Relaxed surfaces of Au3Cs2 (Immm)

Miller indices refer to the conventional cell with roughly a = 5.1 Å, b = 5.5 Å, c = 11.1 Å. A slab's termination, or an adsorbate's site, needn't be the most stable one. Unless it was free, the lattice is the bulk crystal's, which may come from another functional.

A (001) slab (9 Au and 6 Cs atoms), relaxed in r2SCAN:
15
Lattice="5.1408 0 0 0 5.5243 0 0 0 31.9262" pbc="T T F"
Cs 2.57 0 8.218
Au 0 1.384 10.347
Au 0 4.14 10.347
Au 2.57 2.762 10.418
Cs 2.57 0 12.571
Cs 0 2.762 13.757
Au 0 0 15.963
Au 2.57 1.382 15.963
Au 2.57 4.143 15.963
Cs 0 2.762 18.169
Cs 2.57 0 19.356
Au 2.57 2.762 21.508
Au 0 1.384 21.58
Au 0 4.14 21.58
Cs 2.57 0 23.708

A (100) slab (18 Au and 12 Cs atoms), relaxed in r2SCAN:
30
Lattice="5.5243 0 0 0 11.1677 0 0 0 29.2319" pbc="T T F"
Cs 0 3.329 7.658
Cs 0 7.838 7.658
Au 2.762 5.584 8.337
Au 1.397 0 8.388
Au 4.128 0 8.388
Cs 2.762 2.264 10.69
Cs 2.762 8.904 10.69
Au 1.358 5.584 10.836
Au 4.166 5.584 10.836
Au 0 0 10.876
Cs 0 3.368 13.31
Au 2.762 5.584 13.339
Cs 0 7.799 13.31
Au 1.385 0 13.375
Au 4.139 0 13.375
Au 0 0 15.893
Cs 2.762 2.216 15.922
Au 1.377 5.584 15.857
Au 4.147 5.584 15.857
Cs 2.762 8.952 15.922
Au 1.404 0 18.396
Au 4.121 0 18.396
Au 2.762 5.584 18.356
Cs 0 3.32 18.541
Cs 0 7.847 18.541
Au 1.365 5.584 20.844
Au 4.159 5.584 20.844
Au 0 0 20.895
Cs 2.762 2.255 21.574
Cs 2.762 8.913 21.574

A (013) slab (15 Au and 10 Cs atoms), relaxed in r2SCAN with the first 7 atoms held:
25
Lattice="5.1408 0 0 2.5704 9.9922 0 0 0 30.2733" pbc="T T F"
Au 5.141 0.317 12.822
Au 5.141 2.605 14.364
Cs 2.57 7.265 14.865
Au 2.57 3.751 15.137
Cs 2.57 0.237 15.409
Au 5.141 4.898 15.909
Au 5.141 7.186 17.451
Cs 5.143 6.779 7.679
Au 1.283 3.723 8.728
Au 3.866 3.725 8.729
Cs 5.135 0.412 8.941
Au 2.573 5.952 9.796
Au 2.572 8.092 11.335
Cs 2.57 2.488 11.793
Au 5.142 9.01 11.899
Cs 5.143 5.467 12.121
Cs 5.14 2.036 18.147
Au 2.569 8.486 18.378
Cs 2.57 5.015 18.48
Au 5.139 9.403 18.938
Au 2.57 1.554 20.472
Cs 5.138 7.088 21.331
Au 1.279 3.779 21.546
Au 3.861 3.779 21.547
Cs 5.141 0.715 22.58
